Relaxed surfaces of GdNaCs2Cl6 (Fm-3m)

Miller indices refer to the conventional cell with roughly a = 10.8 Å. A slab's termination, or an adsorbate's site, needn't be the most stable one. Unless it was free, the lattice is the bulk crystal's, which may come from another functional.

A (100) slab (12 Cl, 4 Cs, 2 Gd and 2 Na atoms, net moment 14 μB), relaxed in r2SCAN:
20
Lattice="7.6398 0 0 0 7.6398 0 0 0 27.1843" pbc="T T F"
Cl 3.82 3.82 8.101
Cs 3.82 0 8.566
Gd 3.82 3.82 10.713
Cl 1.965 1.884 10.853
Cl 5.674 1.884 10.853
Cl 1.965 5.756 10.853
Cl 5.674 5.756 10.853
Na 0 0 11.123
Cl 3.82 3.82 13.412
Cs 0 3.82 13.508
Cs 3.82 0 13.676
Cl 0 0 13.772
Na 3.82 3.82 16.061
Cl 1.855 1.936 16.331
Cl 5.785 1.936 16.331
Cl 1.855 5.704 16.331
Cl 5.785 5.704 16.331
Gd 0 0 16.471
Cs 0 3.82 18.618
Cl 0 0 19.083

A (100) slab (12 Cl, 4 Cs, 2 Gd and 2 Na atoms, net moment 14 μB), relaxed in r2SCAN with the first 10 atoms held:
20
Lattice="7.6398 0 0 0 7.6398 0 0 0 24.5253" pbc="T T F"
Cl 0 0 10.849
Cs 3.82 0 10.891
Cs 0 3.82 10.891
Cl 3.82 3.82 10.933
Na 0 0 13.592
Cl 1.94 1.94 13.592
Cl 5.7 1.94 13.592
Gd 3.82 3.82 13.592
Cl 1.94 5.7 13.592
Cl 5.7 5.7 13.592
Cl 1.856 1.856 8.177
Cl 5.784 1.856 8.177
Na 3.82 3.82 8.175
Cl 1.856 5.784 8.177
Cl 5.784 5.784 8.177
Gd 0 0 8.294
Cs 3.82 0 16.04
Cs 0 3.82 16.04
Cl 0 0 16.349
Cl 3.82 3.82 16.265

A (110) slab (18 Cl, 6 Cs, 3 Gd and 3 Na atoms, net moment 21 μB), relaxed in r2SCAN:
30
Lattice="7.6398 0 0 0 10.8043 0 0 0 27.7802" pbc="T T F"
Cl 2.016 0 8.311
Cl 5.623 0 8.311
Gd 0 0 9.912
Cl 0 2.713 10.091
Cl 0 8.091 10.091
Cs 3.82 2.363 10.212
Na 0 5.402 10.245
Cs 3.82 8.441 10.212
Cl 1.817 0 11.983
Cl 5.823 0 11.983
Cl 1.996 5.402 11.961
Cl 5.643 5.402 11.961
Na 3.82 0 13.89
Cs 0 2.561 13.89
Cl 3.82 2.746 13.89
Gd 3.82 5.402 13.89
Cl 3.82 8.058 13.89
Cs 0 8.243 13.89
Cl 1.817 0 15.797
Cl 5.823 0 15.797
Cl 1.996 5.402 15.819
Cl 5.643 5.402 15.819
Na 0 5.402 17.535
Cs 3.82 2.363 17.568
Cs 3.82 8.441 17.568
Cl 0 2.713 17.689
Cl 0 8.091 17.689
Gd 0 0 17.868
Cl 2.016 0 19.469
Cl 5.623 0 19.469

A (111) slab (24 Cl, 8 Cs, 4 Gd and 4 Na atoms, net moment 28 μB), relaxed in r2SCAN with the first 18 atoms held:
40
Lattice="7.6398 0 0 0 13.2325 0 0 0 28.8557" pbc="T T F"
Cl 1.88 1.086 12.844
Cl 5.76 1.086 12.844
Cl 3.82 4.445 12.844
Cl 1.94 7.702 12.844
Cl 5.7 7.702 12.844
Cl 0 11.061 12.844
Cs 0 4.411 12.868
Cs 3.82 11.027 12.868
Na 3.82 2.205 14.428
Na 0 8.822 14.428
Cs 0 0 15.987
Cl 1.88 3.325 16.012
Cl 5.76 3.325 16.012
Cl 0 6.582 16.012
Cs 3.82 6.616 15.987
Cl 1.94 9.942 16.012
Cl 5.7 9.942 16.012
Cl 3.82 13.198 16.012
Na 0 4.42 8.501
Cl 0 2.156 9.686
Cl 1.963 5.53 9.698
Cl 5.677 5.53 9.698
Cl 3.82 8.825 9.842
Cl 1.919 12.129 9.84
Cl 5.72 12.129 9.84
Cs 0 9.02 10.005
Cs 3.82 1.961 10.089
Gd 0 13.185 11.248
Gd 3.82 6.668 11.269
Gd 0 4.359 17.586
Gd 3.82 11.075 17.608
Cs 0 9.066 18.767
Cs 3.82 2.007 18.851
Cl 0 2.202 19.014
Cl 1.9 12.131 19.016
Cl 5.739 12.131 19.016
Cl 1.857 5.497 19.158
Cl 5.783 5.497 19.158
Cl 3.82 8.871 19.169
Na 3.82 6.607 20.355

A (210) slab (30 Cl, 10 Cs, 5 Gd and 5 Na atoms, net moment 35 μB), relaxed in r2SCAN with the first 20 atoms held:
50
Lattice="10.8043 0 0 -5.4021 12.0795 0 0 0 29.611" pbc="T T F"
Cl 0 4.794 12.984
Cl 5.402 4.869 13.022
Cs -2.701 10.872 13.003
Cs 2.701 10.872 13.003
Cl 0 1.227 14.173
Cl 5.402 1.189 14.249
Cl -2.743 7.248 14.211
Na 0 7.248 14.211
Cl 2.743 7.248 14.211
Gd 5.402 7.248 14.211
Cs 2.701 3.624 15.419
Cs 8.103 3.624 15.419
Cl 5.402 9.626 15.4
Cl 0 9.701 15.438
Na 0 0 16.627
Cl 2.743 0 16.627
Gd 5.402 0 16.627
Cl 8.061 0 16.627
Cl 5.402 6.059 16.589
Cl 0 6.021 16.664
Cl 0 7.279 8.269
Cl -2.658 9.528 9.351
Cl 2.658 9.528 9.351
Cl 0 3.737 9.5
Gd 0 9.543 9.478
Na 5.402 9.791 9.493
Cl 0 11.994 10.448
Cs -2.438 5.996 10.721
Cs 2.438 5.996 10.721
Cl 5.402 12.006 10.824
Gd 0 2.401 11.724
Cl 5.402 8.263 11.732
Na 5.402 2.294 11.821
Cl 0 8.508 11.836
Cl 2.683 2.512 11.877
Cl 8.121 2.512 11.877
Cl 0 2.578 17.694
Cs -2.603 8.533 17.825
Cs 2.603 8.533 17.825
Cl 5.402 2.367 17.871
Na 5.402 4.795 18.902
Cl 0 10.999 19.038
Cl 2.716 4.83 19.072
Cl 8.088 4.83 19.072
Gd 0 4.906 19.15
Cl 5.402 10.826 19.084
Cs 2.392 1.133 19.873
Cs 8.412 1.133 19.873
Cl 0 7.326 20.074
Cl 0 3.299 21.242
